Relaxed structures from a DFT study of W at the coincidence interface of Mo(110) with N-terminated WC-type TaN(0001)

They can include metastable forms and reference structures, such as a clean host or a free molecule. Learned potentials proposed many of the starting structures, and made any amorphous part.

A periodic cell (Mo88N56Ta42W), relaxed in r2SCAN with the first 43 atoms held:
187
Lattice="0 7.7175 0 -13.6428 0 0 0.6107 1.8029 22.695" pbc="T T T"
Ta -2.503 2.002 19.205
Ta -5.38 2.527 19.199
Ta -0.578 4.255 19.222
Ta -3.467 4.739 19.202
Ta -6.343 5.292 19.223
Ta -1.54 6.986 19.209
Ta -4.421 7.488 19.194
Ta -7.311 8.058 19.226
Ta 0.396 9.234 19.241
Ta -8.296 3.112 19.259
Ta -11.268 3.704 19.316
Ta -9.288 5.874 19.284
Ta -12.262 6.477 19.276
Ta -10.272 8.638 19.3
N -6.949 1.996 20.497
N -7.91 4.771 20.52
N -5.987 6.945 20.514
N -8.869 7.511 20.513
N -9.873 2.564 20.58
N -13.005 3.226 20.629
N -2.207 3.646 20.614
N -5.044 4.138 20.58
N -0.305 5.943 20.621
N -3.147 6.373 20.606
N -12.034 8.201 20.637
N -1.248 8.647 20.626
N -4.09 9.1 20.596
N -10.993 5.407 20.696
Mo -2.553 1.939 22.058
Mo -5.4 2.187 22.071
Mo -0.736 4.326 22.074
Mo -3.5 4.634 22.053
Mo -12.505 6.724 22.143
Mo -1.613 6.983 22.061
Mo -4.436 7.294 22.051
Mo 0.211 9.377 22.099
Mo -10.798 1.793 22.237
Mo -8.129 2.03 22.219
Mo -9.119 4.539 22.16
Mo -6.352 4.677 22.176
Mo -9.86 7.12 22.222
Mo -7.203 7.239 22.205
Mo -11.783 4.179 22.285
Mo -2.374 1.403 1.63
Mo -7.855 1.485 1.622
Mo -5.092 1.485 1.608
Mo -3.272 4.011 1.608
Mo -6.009 4.06 1.604
Mo -1.458 6.508 1.64
Mo -6.918 6.635 1.624
Mo -4.185 6.612 1.6
Mo -11.495 3.929 1.745
Mo -0.557 3.909 1.679
Mo -8.783 4.028 1.654
Mo -12.415 6.47 1.734
Mo -9.679 6.58 1.735
Mo -13.32 1.316 1.756
Mo -10.589 1.394 1.76
Mo -9.653 2.695 3.934
Mo -1.492 2.73 3.909
Mo -6.932 2.75 3.874
Mo -4.208 2.755 3.855
Mo -13.316 5.274 3.94
Mo -10.567 5.264 3.947
Mo -7.834 5.3 3.891
Mo -5.112 5.331 3.861
Mo -2.396 5.311 3.883
Mo -8.743 7.855 3.922
Mo -6.023 7.905 3.862
Mo -3.299 7.888 3.87
Mo -0.583 7.858 3.93
Mo -12.408 2.697 3.966
Mo -11.486 7.835 3.967
Mo -7.834 1.408 6.119
Mo -5.118 1.438 6.074
Mo -2.39 1.461 6.106
Mo -8.747 3.977 6.134
Mo -6.026 3.996 6.071
Mo -3.292 4.034 6.096
Mo -9.661 6.548 6.14
Mo -6.928 6.561 6.093
Mo -4.208 6.594 6.089
Mo -1.489 6.606 6.134
Mo -13.317 1.444 6.169
Mo -10.578 1.408 6.154
Mo -11.492 3.99 6.162
Mo -0.583 4.03 6.156
Mo -12.407 6.573 6.168
Mo -9.656 2.612 8.349
W -4.198 2.786 8.279
Mo -7.858 5.19 8.33
Mo -5.125 5.294 8.299
Mo -8.761 7.755 8.332
Mo -6.04 7.813 8.346
Mo -3.296 7.974 8.327
Mo -6.946 2.632 8.351
Mo -12.364 2.693 8.414
Mo -1.474 2.826 8.398
Mo -10.552 5.197 8.376
Mo -13.283 5.314 8.417
Mo -2.393 5.413 8.374
Mo -11.454 7.797 8.398
Mo -0.559 7.932 8.412
Mo -10.268 1.031 10.642
Mo -13.167 1.426 10.632
Mo -2.437 1.792 10.605
Mo -5.346 2.542 10.636
Mo -8.335 3.24 10.648
Mo -11.237 3.749 10.642
Mo -0.488 4.109 10.622
Mo -3.411 4.558 10.626
Mo -6.354 5.378 10.642
Mo -9.304 6.008 10.643
Mo -12.205 6.45 10.64
Mo -1.459 6.801 10.612
Mo -4.367 7.369 10.634
Mo -7.351 8.175 10.649
N -4.11 1.394 12.008
N -2.132 3.582 12.032
N -5.106 4.2 12.034
N -3.112 6.33 12.019
N -1.158 8.562 12.044
N -7.068 2.066 12.064
N -9.955 2.637 12.069
N -12.854 3.11 12.065
N -8.032 4.843 12.07
N -10.918 5.377 12.068
N -0.183 5.832 12.058
N -6.092 6.999 12.051
N -8.994 7.605 12.07
N -11.884 8.105 12.067
Ta -2.483 1.966 13.441
Ta -3.46 4.724 13.444
Ta -1.504 6.935 13.45
Ta -4.437 7.493 13.444
Ta -13.198 1.454 13.468
Ta -5.416 2.552 13.45
Ta -8.34 3.151 13.477
Ta -11.254 3.691 13.482
Ta -0.529 4.193 13.459
Ta -6.393 5.329 13.46
Ta -9.312 5.91 13.482
Ta -12.225 6.433 13.476
Ta -7.368 8.102 13.468
Ta -10.284 8.662 13.483
N -4.108 1.44 14.881
N -7.037 2.022 14.91
N -9.961 2.586 14.936
N -12.872 3.117 14.92
N -2.155 3.643 14.886
N -5.085 4.205 14.889
N -8.013 4.786 14.922
N -10.931 5.337 14.935
N -0.203 5.863 14.907
N -3.131 6.398 14.881
N -6.06 6.971 14.899
N -8.988 7.546 14.93
N -11.901 8.087 14.928
N -1.179 8.611 14.894
Ta -2.483 1.998 16.324
Ta -5.408 2.55 16.327
Ta -0.535 4.217 16.345
Ta -3.458 4.751 16.322
Ta -6.384 5.312 16.341
Ta -1.509 6.966 16.332
Ta -4.432 7.507 16.32
Ta 0.439 1.469 16.358
Ta -8.336 3.121 16.368
Ta -11.257 3.681 16.39
Ta -9.311 5.881 16.381
Ta -12.23 6.434 16.376
Ta -7.36 8.075 16.351
Ta -10.285 8.641 16.386
N -4.1 1.438 17.748
N -7.023 2.004 17.768
N -9.961 2.575 17.827
N -12.885 3.143 17.806
N -2.163 3.657 17.761
N -5.073 4.195 17.755
N -8.003 4.768 17.789
N -10.941 5.336 17.838
N -0.217 5.889 17.787
N -3.131 6.403 17.75
N -6.044 6.955 17.756
N -8.984 7.527 17.803
N -11.914 8.102 17.818
N -1.191 8.632 17.771

A periodic cell (Mo88N56Ta42W), relaxed in r2SCAN with the first 43 atoms held:
187
Lattice="0 7.7175 0 -13.6428 0 0 0.6107 1.8029 22.695" pbc="T T T"
Ta -2.503 2.002 19.205
Ta -5.38 2.527 19.199
Ta -0.578 4.255 19.222
Ta -3.467 4.739 19.202
Ta -6.343 5.292 19.223
Ta -1.54 6.986 19.209
Ta -4.421 7.488 19.194
Ta -7.311 8.058 19.226
Ta 0.396 9.234 19.241
Ta -8.296 3.112 19.259
Ta -11.268 3.704 19.316
Ta -9.288 5.874 19.284
Ta -12.262 6.477 19.276
Ta -10.272 8.638 19.3
N -6.949 1.996 20.497
N -7.91 4.771 20.52
N -5.987 6.945 20.514
N -8.869 7.511 20.513
N -9.873 2.564 20.58
N -13.005 3.226 20.629
N -2.207 3.646 20.614
N -5.044 4.138 20.58
N -0.305 5.943 20.621
N -3.147 6.373 20.606
N -12.034 8.201 20.637
N -1.248 8.647 20.626
N -4.09 9.1 20.596
N -10.993 5.407 20.696
Mo -2.553 1.939 22.058
Mo -5.4 2.187 22.071
Mo -0.736 4.326 22.074
Mo -3.5 4.634 22.053
Mo -12.505 6.724 22.143
Mo -1.613 6.983 22.061
Mo -4.436 7.294 22.051
Mo 0.211 9.377 22.099
Mo -10.798 1.793 22.237
Mo -8.129 2.03 22.219
Mo -9.119 4.539 22.16
Mo -6.352 4.677 22.176
Mo -9.86 7.12 22.222
Mo -7.203 7.239 22.205
Mo -11.783 4.179 22.285
Mo -2.374 1.405 1.63
Mo -7.855 1.487 1.622
Mo -5.093 1.487 1.608
Mo -3.273 4.014 1.608
Mo -6.009 4.062 1.603
Mo -1.459 6.51 1.64
Mo -6.918 6.637 1.624
Mo -4.185 6.614 1.599
Mo -11.496 3.931 1.745
Mo -0.558 3.912 1.679
Mo -8.783 4.03 1.654
Mo -12.417 6.473 1.734
Mo -9.68 6.582 1.734
Mo -13.321 1.318 1.756
Mo -10.59 1.397 1.76
Mo -9.654 2.699 3.933
Mo -1.493 2.736 3.909
Mo -6.931 2.754 3.874
Mo -4.208 2.76 3.857
Mo -13.316 5.279 3.941
Mo -10.568 5.268 3.947
Mo -7.835 5.305 3.889
Mo -5.112 5.335 3.86
Mo -2.397 5.314 3.885
Mo -8.744 7.86 3.921
Mo -6.023 7.91 3.862
Mo -3.301 7.894 3.869
Mo -0.583 7.862 3.93
Mo -12.409 2.701 3.965
Mo -11.487 7.839 3.967
Mo -7.834 1.415 6.118
Mo -5.118 1.444 6.078
Mo -2.391 1.47 6.106
Mo -8.746 3.982 6.133
Mo -6.028 4.005 6.069
Mo -3.294 4.04 6.097
Mo -9.662 6.554 6.139
Mo -6.931 6.568 6.09
Mo -4.208 6.603 6.09
Mo -1.49 6.613 6.135
Mo -13.317 1.45 6.168
Mo -10.578 1.413 6.153
Mo -11.493 3.995 6.161
Mo -0.586 4.035 6.159
Mo -12.408 6.578 6.168
Mo -9.659 2.618 8.348
Mo -4.203 2.804 8.28
Mo -7.858 5.197 8.329
Mo -5.123 5.313 8.293
Mo -8.762 7.761 8.332
Mo -6.043 7.824 8.338
W -3.296 7.991 8.331
Mo -6.947 2.644 8.357
Mo -12.366 2.697 8.413
Mo -1.478 2.831 8.4
Mo -10.553 5.203 8.374
Mo -13.284 5.317 8.417
Mo -2.396 5.423 8.379
Mo -11.455 7.801 8.398
Mo -0.559 7.937 8.411
Mo -10.267 1.03 10.64
Mo -13.166 1.426 10.633
Mo -2.435 1.783 10.602
Mo -5.34 2.525 10.633
Mo -8.334 3.236 10.646
Mo -11.237 3.748 10.641
Mo -0.486 4.11 10.621
Mo -3.41 4.543 10.625
Mo -6.348 5.368 10.638
Mo -9.304 6.006 10.642
Mo -12.204 6.451 10.639
Mo -1.457 6.797 10.611
Mo -4.368 7.359 10.638
Mo -7.346 8.169 10.65
N -4.105 1.384 12.008
N -2.13 3.582 12.034
N -5.104 4.192 12.03
N -3.108 6.327 12.022
N -1.156 8.559 12.046
N -7.065 2.062 12.062
N -9.954 2.635 12.069
N -12.852 3.108 12.065
N -8.031 4.839 12.069
N -10.916 5.375 12.067
N -0.182 5.831 12.057
N -6.092 6.991 12.05
N -8.994 7.602 12.069
N -11.883 8.104 12.066
Ta -2.481 1.963 13.441
Ta -5.415 2.547 13.449
Ta -3.459 4.72 13.443
Ta -1.502 6.933 13.45
Ta -4.435 7.489 13.445
Ta -13.197 1.453 13.468
Ta -8.339 3.148 13.476
Ta -11.252 3.69 13.482
Ta -0.527 4.191 13.459
Ta -6.392 5.325 13.459
Ta -9.311 5.907 13.481
Ta -12.224 6.431 13.476
Ta -7.367 8.099 13.468
Ta -10.282 8.66 13.482
N -4.107 1.438 14.881
N -7.036 2.019 14.909
N -9.96 2.584 14.935
N -12.871 3.116 14.92
N -2.154 3.641 14.886
N -5.084 4.202 14.889
N -8.012 4.784 14.922
N -10.93 5.336 14.935
N -0.202 5.862 14.907
N -3.13 6.395 14.882
N -6.06 6.968 14.898
N -8.987 7.544 14.929
N -11.901 8.086 14.928
N -1.178 8.609 14.894
Ta -2.483 1.997 16.324
Ta -5.407 2.548 16.326
Ta -0.534 4.216 16.345
Ta -3.457 4.749 16.322
Ta -6.384 5.31 16.34
Ta -1.508 6.964 16.332
Ta -4.432 7.505 16.32
Ta 0.44 1.467 16.358
Ta -8.335 3.119 16.368
Ta -11.256 3.679 16.39
Ta -9.31 5.88 16.38
Ta -12.23 6.433 16.375
Ta -7.359 8.073 16.351
Ta -10.284 8.64 16.386
N -4.1 1.437 17.747
N -7.023 2.004 17.767
N -9.96 2.574 17.827
N -12.885 3.142 17.806
N -2.163 3.657 17.761
N -5.073 4.194 17.755
N -8.003 4.767 17.789
N -10.94 5.336 17.838
N -0.217 5.889 17.787
N -3.131 6.402 17.75
N -6.044 6.954 17.756
N -8.983 7.526 17.803
N -11.914 8.101 17.818
N -1.19 8.631 17.771

A periodic cell (Mo88N56Ta42W), relaxed in r2SCAN with the first 43 atoms held:
187
Lattice="0 7.7175 0 -13.6428 0 0 0.6107 1.8029 22.695" pbc="T T T"
Ta -2.503 2.002 19.205
Ta -5.38 2.527 19.199
Ta -0.578 4.255 19.222
Ta -3.467 4.739 19.202
Ta -6.343 5.292 19.223
Ta -1.54 6.986 19.209
Ta -4.421 7.488 19.194
Ta -7.311 8.058 19.226
Ta 0.396 9.234 19.241
Ta -8.296 3.112 19.259
Ta -11.268 3.704 19.316
Ta -9.288 5.874 19.284
Ta -12.262 6.477 19.276
Ta -10.272 8.638 19.3
N -6.949 1.996 20.497
N -7.91 4.771 20.52
N -5.987 6.945 20.514
N -8.869 7.511 20.513
N -9.873 2.564 20.58
N -13.005 3.226 20.629
N -2.207 3.646 20.614
N -5.044 4.138 20.58
N -0.305 5.943 20.621
N -3.147 6.373 20.606
N -12.034 8.201 20.637
N -1.248 8.647 20.626
N -4.09 9.1 20.596
N -10.993 5.407 20.696
Mo -2.553 1.939 22.058
Mo -5.4 2.187 22.071
Mo -0.736 4.326 22.074
Mo -3.5 4.634 22.053
Mo -12.505 6.724 22.143
Mo -1.613 6.983 22.061
Mo -4.436 7.294 22.051
Mo 0.211 9.377 22.099
Mo -10.798 1.793 22.237
Mo -8.129 2.03 22.219
Mo -9.119 4.539 22.16
Mo -6.352 4.677 22.176
Mo -9.86 7.12 22.222
Mo -7.203 7.239 22.205
Mo -11.783 4.179 22.285
Mo -2.373 1.401 1.628
Mo -7.854 1.483 1.622
Mo -5.092 1.483 1.609
Mo -3.272 4.009 1.608
Mo -6.008 4.058 1.604
Mo -1.457 6.505 1.64
Mo -6.918 6.633 1.624
Mo -4.184 6.609 1.599
Mo -11.494 3.927 1.745
Mo -0.556 3.907 1.678
Mo -8.782 4.027 1.654
Mo -12.415 6.468 1.734
Mo -9.678 6.578 1.734
Mo -13.319 1.313 1.756
Mo -10.589 1.392 1.76
Mo -9.652 2.69 3.934
Mo -6.931 2.745 3.873
Mo -4.206 2.749 3.855
Mo -1.492 2.726 3.909
Mo -13.314 5.27 3.94
Mo -10.566 5.26 3.947
Mo -7.834 5.296 3.89
Mo -5.111 5.326 3.86
Mo -2.395 5.305 3.884
Mo -8.741 7.85 3.924
Mo -6.022 7.901 3.862
Mo -3.298 7.884 3.869
Mo -0.582 7.853 3.928
Mo -12.407 2.692 3.966
Mo -11.485 7.831 3.967
Mo -7.83 1.401 6.122
Mo -5.117 1.43 6.072
Mo -2.388 1.453 6.104
Mo -8.747 3.97 6.132
Mo -6.025 3.989 6.068
Mo -3.293 4.024 6.098
Mo -9.661 6.543 6.14
Mo -6.925 6.551 6.096
Mo -4.207 6.586 6.088
Mo -1.485 6.6 6.131
Mo -13.316 1.438 6.168
Mo -10.576 1.402 6.154
Mo -11.491 3.984 6.162
Mo -0.582 4.023 6.157
Mo -12.405 6.568 6.168
Mo -4.195 2.763 8.276
Mo -7.857 5.18 8.325
W -5.121 5.275 8.304
Mo -8.759 7.748 8.333
Mo -6.04 7.798 8.349
Mo -3.293 7.963 8.321
Mo -9.654 2.605 8.351
Mo -6.942 2.628 8.355
Mo -12.363 2.689 8.414
Mo -1.474 2.819 8.396
Mo -10.551 5.191 8.376
Mo -13.281 5.309 8.417
Mo -2.391 5.406 8.371
Mo -11.452 7.791 8.4
Mo -0.558 7.927 8.411
Mo -10.27 1.032 10.641
Mo -13.167 1.424 10.632
Mo -2.437 1.798 10.607
Mo -5.344 2.552 10.629
Mo -8.339 3.245 10.646
Mo -11.239 3.748 10.641
Mo -0.49 4.108 10.62
Mo -3.415 4.572 10.626
Mo -6.359 5.39 10.644
Mo -9.306 6.011 10.642
Mo -12.206 6.45 10.639
Mo -1.459 6.801 10.612
Mo -4.368 7.387 10.632
Mo -7.355 8.182 10.649
N -4.113 1.399 12.007
N -2.135 3.587 12.03
N -5.11 4.209 12.033
N -3.116 6.336 12.018
N -1.158 8.564 12.044
N -7.067 2.072 12.063
N -9.956 2.639 12.069
N -12.855 3.11 12.065
N -8.034 4.846 12.069
N -10.919 5.379 12.068
N -0.184 5.834 12.058
N -6.093 7.006 12.054
N -8.995 7.608 12.07
N -11.885 8.106 12.067
Ta -2.485 1.969 13.441
Ta -5.418 2.557 13.448
Ta -3.461 4.728 13.443
Ta -1.505 6.938 13.449
Ta -4.438 7.498 13.444
Ta -13.199 1.456 13.468
Ta -8.341 3.154 13.476
Ta -11.255 3.693 13.482
Ta -0.53 4.195 13.459
Ta -6.395 5.334 13.461
Ta -9.313 5.912 13.482
Ta -12.226 6.434 13.476
Ta -7.369 8.106 13.469
Ta -10.285 8.665 13.483
N -4.109 1.444 14.88
N -7.038 2.025 14.91
N -9.961 2.588 14.935
N -12.873 3.119 14.919
N -2.156 3.645 14.886
N -5.086 4.208 14.889
N -8.014 4.789 14.922
N -10.932 5.339 14.935
N -0.205 5.865 14.907
N -3.132 6.4 14.881
N -6.061 6.975 14.899
N -8.989 7.548 14.93
N -11.903 8.089 14.928
N -1.18 8.613 14.894
Ta -2.484 2 16.324
Ta -5.409 2.552 16.326
Ta -0.535 4.219 16.345
Ta -3.459 4.752 16.322
Ta -6.385 5.314 16.341
Ta -1.51 6.967 16.332
Ta -4.433 7.509 16.32
Ta 0.439 1.47 16.358
Ta -8.336 3.122 16.368
Ta -11.258 3.682 16.39
Ta -9.311 5.882 16.38
Ta -12.231 6.436 16.375
Ta -7.361 8.076 16.351
Ta -10.285 8.642 16.386
N -4.101 1.439 17.747
N -7.024 2.006 17.767
N -9.961 2.575 17.827
N -12.886 3.144 17.806
N -2.164 3.658 17.76
N -5.073 4.196 17.755
N -8.003 4.769 17.789
N -10.941 5.337 17.838
N -0.218 5.89 17.787
N -3.132 6.404 17.75
N -6.044 6.956 17.756
N -8.984 7.528 17.803
N -11.915 8.102 17.818
N -1.191 8.633 17.771

A periodic cell (Mo88N56Ta42W), relaxed in r2SCAN with the first 43 atoms held:
187
Lattice="0 7.7175 0 -13.6428 0 0 0.6107 1.8029 22.695" pbc="T T T"
Ta -2.503 2.002 19.205
Ta -5.38 2.527 19.199
Ta -0.578 4.255 19.222
Ta -3.467 4.739 19.202
Ta -6.343 5.292 19.223
Ta -1.54 6.986 19.209
Ta -4.421 7.488 19.194
Ta -7.311 8.058 19.226
Ta 0.396 9.234 19.241
Ta -8.296 3.112 19.259
Ta -11.268 3.704 19.316
Ta -9.288 5.874 19.284
Ta -12.262 6.477 19.276
Ta -10.272 8.638 19.3
N -6.949 1.996 20.497
N -7.91 4.771 20.52
N -5.987 6.945 20.514
N -8.869 7.511 20.513
N -9.873 2.564 20.58
N -13.005 3.226 20.629
N -2.207 3.646 20.614
N -5.044 4.138 20.58
N -0.305 5.943 20.621
N -3.147 6.373 20.606
N -12.034 8.201 20.637
N -1.248 8.647 20.626
N -4.09 9.1 20.596
N -10.993 5.407 20.696
Mo -2.553 1.939 22.058
Mo -5.4 2.187 22.071
Mo -0.736 4.326 22.074
Mo -3.5 4.634 22.053
Mo -12.505 6.724 22.143
Mo -1.613 6.983 22.061
Mo -4.436 7.294 22.051
Mo 0.211 9.377 22.099
Mo -10.798 1.793 22.237
Mo -8.129 2.03 22.219
Mo -9.119 4.539 22.16
Mo -6.352 4.677 22.176
Mo -9.86 7.12 22.222
Mo -7.203 7.239 22.205
Mo -11.783 4.179 22.285
Mo -2.374 1.402 1.629
Mo -7.854 1.484 1.622
Mo -5.092 1.484 1.608
Mo -3.272 4.01 1.608
Mo -6.008 4.059 1.604
Mo -1.458 6.507 1.64
Mo -6.918 6.634 1.624
Mo -4.185 6.611 1.599
Mo -11.495 3.928 1.745
Mo -0.557 3.909 1.678
Mo -8.782 4.027 1.654
Mo -12.416 6.47 1.734
Mo -9.679 6.579 1.734
Mo -13.32 1.315 1.756
Mo -10.589 1.394 1.76
Mo -9.653 2.693 3.934
Mo -6.932 2.748 3.874
Mo -1.493 2.728 3.909
Mo -4.208 2.752 3.856
Mo -13.316 5.272 3.94
Mo -10.566 5.263 3.946
Mo -7.835 5.298 3.889
Mo -5.112 5.328 3.861
Mo -2.397 5.307 3.885
Mo -8.744 7.853 3.923
Mo -6.022 7.903 3.862
Mo -3.3 7.886 3.87
Mo -0.584 7.855 3.928
Mo -12.408 2.695 3.964
Mo -11.486 7.833 3.967
Mo -7.831 1.403 6.12
Mo -5.119 1.434 6.074
Mo -2.392 1.458 6.105
Mo -8.745 3.973 6.132
Mo -6.026 3.994 6.069
Mo -3.294 4.028 6.098
Mo -9.661 6.544 6.14
Mo -6.928 6.557 6.093
Mo -4.209 6.589 6.089
Mo -1.489 6.604 6.133
Mo -13.318 1.442 6.168
Mo -10.578 1.406 6.154
Mo -11.493 3.986 6.162
Mo -0.585 4.027 6.157
Mo -12.407 6.571 6.167
Mo -9.653 2.607 8.348
Mo -4.2 2.781 8.278
Mo -7.856 5.183 8.328
Mo -5.124 5.285 8.299
Mo -8.76 7.748 8.332
Mo -6.04 7.801 8.346
Mo -3.297 7.975 8.324
Mo -6.944 2.626 8.355
W -12.366 2.691 8.412
Mo -1.479 2.825 8.398
Mo -10.551 5.192 8.376
Mo -13.283 5.313 8.417
Mo -2.394 5.415 8.374
Mo -11.453 7.795 8.399
Mo -0.56 7.932 8.412
Mo -10.266 1.03 10.642
Mo -13.166 1.424 10.633
Mo -2.436 1.792 10.608
Mo -5.343 2.544 10.63
Mo -8.336 3.242 10.646
Mo -11.239 3.747 10.642
Mo -0.487 4.106 10.619
Mo -3.41 4.563 10.627
Mo -6.353 5.38 10.639
Mo -9.305 6.009 10.641
Mo -12.205 6.45 10.641
Mo -1.46 6.799 10.611
Mo -4.367 7.381 10.633
Mo -7.351 8.178 10.648
N -4.11 1.396 12.009
N -2.131 3.585 12.032
N -5.107 4.202 12.032
N -3.113 6.334 12.018
N -1.158 8.563 12.047
N -7.066 2.069 12.063
N -9.954 2.638 12.07
N -12.853 3.109 12.064
N -8.032 4.844 12.068
N -10.918 5.379 12.068
N -0.183 5.833 12.058
N -6.092 7.001 12.05
N -8.995 7.607 12.067
N -11.883 8.105 12.068
Ta -2.483 1.967 13.442
Ta -5.416 2.554 13.448
Ta -3.46 4.726 13.443
Ta -1.504 6.936 13.45
Ta -4.437 7.495 13.444
Ta -13.198 1.455 13.469
Ta -8.34 3.152 13.476
Ta -11.253 3.692 13.482
Ta -0.528 4.194 13.459
Ta -6.394 5.331 13.459
Ta -9.312 5.911 13.481
Ta -12.225 6.434 13.477
Ta -7.368 8.104 13.468
Ta -10.283 8.664 13.483
N -4.108 1.442 14.88
N -7.037 2.023 14.909
N -9.96 2.587 14.935
N -12.872 3.118 14.92
N -2.155 3.644 14.886
N -5.085 4.206 14.888
N -8.013 4.787 14.922
N -10.931 5.338 14.935
N -0.203 5.864 14.907
N -3.131 6.399 14.881
N -6.06 6.973 14.898
N -8.988 7.547 14.929
N -11.901 8.088 14.928
N -1.179 8.612 14.894
Ta -2.483 1.999 16.324
Ta -5.408 2.551 16.326
Ta -0.535 4.218 16.345
Ta -3.458 4.751 16.322
Ta -6.384 5.313 16.34
Ta -1.509 6.966 16.332
Ta -4.432 7.508 16.32
Ta 0.439 1.469 16.359
Ta -8.335 3.121 16.368
Ta -11.257 3.681 16.39
Ta -9.311 5.882 16.38
Ta -12.23 6.435 16.376
Ta -7.36 8.075 16.35
Ta -10.285 8.642 16.386
N -4.1 1.439 17.747
N -7.023 2.005 17.767
N -9.961 2.575 17.827
N -12.885 3.143 17.806
N -2.163 3.658 17.761
N -5.073 4.196 17.755
N -8.003 4.769 17.789
N -10.941 5.337 17.838
N -0.217 5.89 17.787
N -3.131 6.403 17.75
N -6.044 6.955 17.756
N -8.984 7.527 17.803
N -11.914 8.102 17.818
N -1.191 8.632 17.771
